Relaxed structures from a DFT study of the reaction H2(g) → H* + H* (dissociative adsorption) at the two atoms of one dimer (bare As and bare As) on clean GaAs(001)-β2(2×4)

They can include metastable forms and reference structures, such as a clean host or a free molecule. Learned potentials proposed many of the starting structures, and made any amorphous part.

A slab (As56Ga44H26), relaxed in r2SCAN+rVV10 with the first 56 atoms held:
126
Lattice="15.9741 0 0 0 15.9741 0 0 0 25" pbc="T T F"
H 0.833 0 6
H 3.16 0 6
H 7.154 0 6
H 8.82 0 6
H 11.147 0 6
H 15.141 0 6
H 3.16 3.994 6
H 4.827 3.994 6
H 7.154 3.994 6
H 11.147 3.994 6
H 12.814 3.994 6
H 15.141 3.994 6
H 0.833 7.987 6
H 3.16 7.987 6
H 7.154 7.987 6
H 8.82 7.987 6
H 11.147 7.987 6
H 15.141 7.987 6
H 3.16 11.981 6
H 4.827 11.981 6
H 7.154 11.981 6
H 11.147 11.981 6
H 12.814 11.981 6
H 15.141 11.981 6
As 1.997 0 6.994
As 5.99 0 6.994
As 9.984 0 6.994
As 13.977 0 6.994
As 1.997 3.994 6.994
As 5.99 3.994 6.994
As 9.984 3.994 6.994
As 13.977 3.994 6.994
As 1.997 7.987 6.994
As 5.99 7.987 6.994
As 9.984 7.987 6.994
As 13.977 7.987 6.994
As 1.997 11.981 6.994
As 5.99 11.981 6.994
As 9.984 11.981 6.994
As 13.977 11.981 6.994
Ga 1.997 1.997 8.406
Ga 5.99 1.997 8.406
Ga 9.984 1.997 8.406
Ga 13.977 1.997 8.406
Ga 1.997 5.99 8.406
Ga 5.99 5.99 8.406
Ga 9.984 5.99 8.406
Ga 13.977 5.99 8.406
Ga 1.997 9.984 8.406
Ga 5.99 9.984 8.406
Ga 9.984 9.984 8.406
Ga 13.977 9.984 8.406
Ga 1.997 13.977 8.406
Ga 5.99 13.977 8.406
Ga 9.984 13.977 8.406
Ga 13.977 13.977 8.406
As 4.014 2.007 9.808
As 11.971 1.964 9.762
As 0.047 2.076 9.759
As 8.005 2.077 9.805
As 8.004 5.91 9.807
As 4.015 5.979 9.81
As 4.014 9.994 9.808
As 11.971 9.95 9.763
As 0.047 10.063 9.758
As 8.004 10.064 9.804
As 8.004 13.896 9.807
As 4.015 13.966 9.81
As 12.045 5.991 9.905
As 15.957 5.95 9.894
As 15.955 13.939 9.899
As 12.048 13.979 9.908
Ga 8.055 0 11.075
Ga 8.055 7.988 11.076
Ga 4.077 0 11.156
Ga 12.332 0.076 11.236
Ga 15.784 0.107 11.163
Ga 4.078 7.987 11.157
Ga 12.326 8.059 11.233
Ga 15.791 8.088 11.156
Ga 12.199 3.891 11.272
Ga 15.922 3.922 11.348
Ga 4.101 3.992 11.287
Ga 8.05 3.993 11.349
Ga 12.202 11.875 11.275
Ga 4.102 11.979 11.287
Ga 8.052 11.978 11.35
Ga 15.921 11.906 11.351
As 1.95 0.011 12.45
As 10.147 0.006 12.427
As 1.951 7.998 12.449
As 10.144 7.993 12.427
As 6.086 7.985 12.468
As 6.087 15.972 12.468
As 14.079 0.747 12.819
As 14.036 3.283 12.812
As 2.091 3.988 12.761
As 6.062 3.99 12.844
As 10.082 3.985 12.776
As 14.082 8.71 12.81
As 14.038 11.246 12.813
As 2.091 11.976 12.762
As 6.063 11.975 12.844
As 10.083 11.972 12.774
Ga 2.681 1.85 13.821
Ga 9.46 1.848 13.821
Ga 2.671 6.139 13.801
Ga 9.468 6.134 13.806
Ga 2.679 9.838 13.822
Ga 9.472 9.836 13.829
Ga 2.671 14.127 13.802
Ga 9.471 14.121 13.804
Ga 6.077 1.791 14.106
Ga 6.075 6.188 14.102
Ga 6.075 9.776 14.109
Ga 6.076 14.174 14.1
H 12.098 9.691 15.152
As 4.132 1.247 15.612
As 8.021 1.245 15.622
As 4.122 6.726 15.599
As 8.024 6.725 15.612
As 4.127 9.234 15.612
As 8.014 9.236 15.622
As 4.125 14.713 15.598
As 8.026 14.709 15.61
H 11.575 9.704 15.686

A slab (As56Ga44H26), relaxed in r2SCAN+rVV10 with the first 56 atoms held:
126
Lattice="15.9741 0 0 0 15.9741 0 0 0 25" pbc="T T F"
H 0.833 0 6
H 3.16 0 6
H 7.154 0 6
H 8.82 0 6
H 11.147 0 6
H 15.141 0 6
H 3.16 3.994 6
H 4.827 3.994 6
H 7.154 3.994 6
H 11.147 3.994 6
H 12.814 3.994 6
H 15.141 3.994 6
H 0.833 7.987 6
H 3.16 7.987 6
H 7.154 7.987 6
H 8.82 7.987 6
H 11.147 7.987 6
H 15.141 7.987 6
H 3.16 11.981 6
H 4.827 11.981 6
H 7.154 11.981 6
H 11.147 11.981 6
H 12.814 11.981 6
H 15.141 11.981 6
As 1.997 0 6.994
As 5.99 0 6.994
As 9.984 0 6.994
As 13.977 0 6.994
As 1.997 3.994 6.994
As 5.99 3.994 6.994
As 9.984 3.994 6.994
As 13.977 3.994 6.994
As 1.997 7.987 6.994
As 5.99 7.987 6.994
As 9.984 7.987 6.994
As 13.977 7.987 6.994
As 1.997 11.981 6.994
As 5.99 11.981 6.994
As 9.984 11.981 6.994
As 13.977 11.981 6.994
Ga 1.997 1.997 8.406
Ga 5.99 1.997 8.406
Ga 9.984 1.997 8.406
Ga 13.977 1.997 8.406
Ga 1.997 5.99 8.406
Ga 5.99 5.99 8.406
Ga 9.984 5.99 8.406
Ga 13.977 5.99 8.406
Ga 1.997 9.984 8.406
Ga 5.99 9.984 8.406
Ga 9.984 9.984 8.406
Ga 13.977 9.984 8.406
Ga 1.997 13.977 8.406
Ga 5.99 13.977 8.406
Ga 9.984 13.977 8.406
Ga 13.977 13.977 8.406
As 4.015 2.008 9.807
As 11.971 1.963 9.762
As 0.047 2.077 9.759
As 8.006 2.078 9.803
As 8.004 5.91 9.806
As 4.015 5.979 9.809
As 11.971 9.949 9.762
As 4.015 9.995 9.807
As 0.048 10.061 9.758
As 8.005 10.064 9.804
As 8.005 13.896 9.806
As 4.014 13.965 9.81
As 12.046 5.99 9.907
As 15.955 5.952 9.896
As 15.956 13.939 9.897
As 12.047 13.978 9.906
Ga 8.056 0.001 11.073
Ga 8.053 7.987 11.074
Ga 4.077 0 11.153
Ga 12.33 0.073 11.232
Ga 15.785 0.105 11.16
Ga 4.075 7.988 11.154
Ga 12.327 8.059 11.234
Ga 15.785 8.09 11.162
Ga 12.2 3.887 11.275
Ga 15.92 3.921 11.35
Ga 4.101 3.993 11.287
Ga 8.047 3.993 11.349
Ga 12.202 11.874 11.273
Ga 15.919 11.906 11.349
Ga 4.101 11.979 11.289
Ga 8.049 11.979 11.349
As 1.95 0.012 12.448
As 10.146 0.007 12.426
As 1.95 8.001 12.449
As 10.144 7.993 12.427
As 6.087 -0.002 12.462
As 6.083 7.984 12.464
As 14.078 0.732 12.817
As 14.038 3.273 12.815
As 2.092 3.991 12.762
As 6.061 3.988 12.843
As 10.08 3.983 12.776
As 14.077 8.717 12.817
As 14.037 11.257 12.814
As 2.09 11.977 12.76
As 6.063 11.976 12.843
As 10.081 11.972 12.774
Ga 9.456 1.847 13.821
Ga 2.681 1.851 13.82
Ga 2.672 6.144 13.802
Ga 9.466 6.133 13.803
Ga 2.683 9.84 13.821
Ga 9.458 9.836 13.82
Ga 2.668 14.129 13.803
Ga 9.467 14.122 13.801
Ga 6.075 1.789 14.104
Ga 6.075 6.187 14.098
Ga 6.077 9.776 14.103
Ga 6.074 14.176 14.097
As 4.132 1.246 15.611
As 8.017 1.245 15.624
As 4.128 6.73 15.598
As 8.021 6.721 15.61
As 4.133 9.238 15.614
As 8.017 9.234 15.622
As 4.126 14.712 15.598
As 8.022 14.708 15.61
H 9.146 7.845 19.134
H 8.46 8.056 19.319

A slab (As56Ga44H26), relaxed in r2SCAN+rVV10 with the first 56 atoms held:
126
Lattice="15.9741 0 0 0 15.9741 0 0 0 25" pbc="T T F"
H 0.833 0 6
H 3.16 0 6
H 7.154 0 6
H 8.82 0 6
H 11.147 0 6
H 15.141 0 6
H 3.16 3.994 6
H 4.827 3.994 6
H 7.154 3.994 6
H 11.147 3.994 6
H 12.814 3.994 6
H 15.141 3.994 6
H 0.833 7.987 6
H 3.16 7.987 6
H 7.154 7.987 6
H 8.82 7.987 6
H 11.147 7.987 6
H 15.141 7.987 6
H 3.16 11.981 6
H 4.827 11.981 6
H 7.154 11.981 6
H 11.147 11.981 6
H 12.814 11.981 6
H 15.141 11.981 6
As 1.997 0 6.994
As 5.99 0 6.994
As 9.984 0 6.994
As 13.977 0 6.994
As 1.997 3.994 6.994
As 5.99 3.994 6.994
As 9.984 3.994 6.994
As 13.977 3.994 6.994
As 1.997 7.987 6.994
As 5.99 7.987 6.994
As 9.984 7.987 6.994
As 13.977 7.987 6.994
As 1.997 11.981 6.994
As 5.99 11.981 6.994
As 9.984 11.981 6.994
As 13.977 11.981 6.994
Ga 1.997 1.997 8.406
Ga 5.99 1.997 8.406
Ga 9.984 1.997 8.406
Ga 13.977 1.997 8.406
Ga 1.997 5.99 8.406
Ga 5.99 5.99 8.406
Ga 9.984 5.99 8.406
Ga 13.977 5.99 8.406
Ga 1.997 9.984 8.406
Ga 5.99 9.984 8.406
Ga 9.984 9.984 8.406
Ga 13.977 9.984 8.406
Ga 1.997 13.977 8.406
Ga 5.99 13.977 8.406
Ga 9.984 13.977 8.406
Ga 13.977 13.977 8.406
As 4.014 2.007 9.808
As 11.971 1.964 9.762
As 0.047 2.076 9.759
As 8.005 2.077 9.805
As 8.004 5.91 9.807
As 4.015 5.979 9.81
As 4.014 9.994 9.808
As 11.971 9.951 9.762
As 0.047 10.063 9.758
As 8.004 10.064 9.804
As 8.004 13.896 9.807
As 4.015 13.966 9.81
As 15.956 5.95 9.896
As 12.046 5.992 9.906
As 15.955 13.939 9.898
As 12.047 13.979 9.907
Ga 8.055 -0.001 11.075
Ga 8.055 7.987 11.075
Ga 4.077 0 11.157
Ga 12.331 0.076 11.235
Ga 15.785 0.105 11.162
Ga 4.078 7.986 11.157
Ga 12.327 8.06 11.233
Ga 15.791 8.089 11.156
Ga 12.2 3.89 11.273
Ga 15.921 3.921 11.35
Ga 4.101 3.992 11.287
Ga 8.05 3.992 11.349
Ga 12.201 11.876 11.275
Ga 4.102 11.979 11.287
Ga 15.921 11.907 11.35
Ga 8.052 11.978 11.35
As 1.95 0.011 12.45
As 10.147 0.006 12.427
As 1.951 7.998 12.449
As 10.144 7.992 12.426
As 6.086 7.986 12.468
As 6.086 15.972 12.468
As 14.078 0.743 12.817
As 14.036 3.279 12.814
As 2.091 3.988 12.762
As 6.062 3.99 12.844
As 10.082 3.985 12.776
As 14.082 8.714 12.811
As 14.038 11.249 12.812
As 2.091 11.976 12.762
As 6.063 11.975 12.844
As 10.084 11.971 12.776
Ga 2.681 1.85 13.821
Ga 9.46 1.849 13.821
Ga 2.671 6.139 13.802
Ga 9.468 6.135 13.806
Ga 2.679 9.837 13.822
Ga 9.471 9.835 13.829
Ga 2.671 14.127 13.802
Ga 9.47 14.121 13.803
Ga 6.077 1.791 14.106
Ga 6.076 6.188 14.102
Ga 6.075 9.777 14.109
Ga 6.076 14.174 14.101
H 12.12 9.605 15.195
As 4.132 1.247 15.612
As 8.02 1.245 15.622
As 4.123 6.726 15.599
As 8.024 6.725 15.612
As 4.128 9.234 15.612
As 8.014 9.236 15.622
As 4.124 14.713 15.598
As 8.025 14.709 15.61
H 11.587 9.635 15.718
